Relaxed crystal structures

Nd6InSi2 (Immm), relaxed in r2SCAN:
{"group": "Immm", "cell": {"a": 9.835, "b": 10.167, "c": 10.617}, "sites": [["Nd", "8l", 0, 0.2046, 0.2391], ["Nd", "8m", 0.2945, 0, 0.3197], ["Nd", "8n", 0.2764, 0.184, 0], ["In", "2a", 0, 0, 0], ["In", "2c", 0.5, 0.5, 0], ["Si", "4g", 0, 0.3757, 0], ["Si", "4j", 0.5, 0, 0.1119]]}

Y2In (Pnma), no spin, relaxed in r2SCAN:
{"group": "Pnma", "cell": {"a": 6.808, "b": 5.103, "c": 9.939}, "sites": [["Y", "4c", 0.0485, 0.25, 0.7043], ["Y", "4c", 0.1735, 0.25, 0.0623], ["In", "4c", 0.708, 0.25, 0.118]]}

Y2In (P63/mmc), relaxed in PBEsol:
{"group": "P6_3/mmc", "cell": {"a": 5.328, "c": 6.648}, "sites": [["Y", "2a", 0, 0, 0], ["Y", "2c", "1/3", "2/3", 0.25], ["In", "2d", "1/3", "2/3", 0.75]]}

Y6InSi2 (Immm), relaxed in r2SCAN:
{"group": "Immm", "cell": {"a": 9.545, "b": 9.712, "c": 10.349}, "sites": [["Y", "8l", 0, 0.2025, 0.2398], ["Y", "8m", 0.2982, 0, 0.3206], ["Y", "8n", 0.2767, 0.1827, 0], ["In", "2a", 0, 0, 0], ["In", "2c", 0.5, 0.5, 0], ["Si", "4g", 0, 0.3682, 0], ["Si", "4j", 0.5, 0, 0.1156]]}

GdCuIn (P-62m), relaxed in r2SCAN:
{"group": "P-62m", "cell": {"a": 7.242, "c": 4.227}, "sites": [["Gd", "3f", 0.4136, 0, 0], ["Cu", "1a", 0, 0, 0], ["Cu", "2d", "1/3", "2/3", 0.5], ["In", "3g", 0.7511, 0, 0.5]]}

Gd3InSi (Cmmm), relaxed in r2SCAN:
{"group": "Cmmm", "cell": {"a": 11.33, "b": 11.604, "c": 4.109}, "sites": [["Gd", "4e", 0.25, 0.25, 0], ["Gd", "4h", 0.1942, 0, 0.5], ["Gd", "4j", 0, 0.3428, 0.5], ["In", "4i", 0, 0.1242, 0], ["Si", "4g", 0.387, 0, 0]]}

Gd3InSi (I4/mcm), relaxed in r2SCAN:
{"group": "I4/mcm", "cell": {"a": 11.749, "c": 15.514}, "sites": [["Gd", "32m", 0.0667, 0.195, 0.1306], ["Gd", "8h", 0.1606, 0.6606, 0], ["Gd", "8g", 0, 0.5, 0.1406], ["In", "16l", 0.1732, 0.6732, 0.2044], ["Si", "8h", 0.6223, 0.1223, 0], ["Si", "4c", 0, 0, 0], ["Si", "4a", 0, 0, 0.25]]}

Dy2Co2In (Cmmm), relaxed in r2SCAN:
{"group": "Cmmm", "cell": {"a": 3.8, "b": 13.91, "c": 3.927}, "sites": [["Dy", "4i", 0, 0.1368, 0], ["Co", "4j", 0, 0.291, 0.5], ["In", "2c", 0.5, 0, 0.5]]}
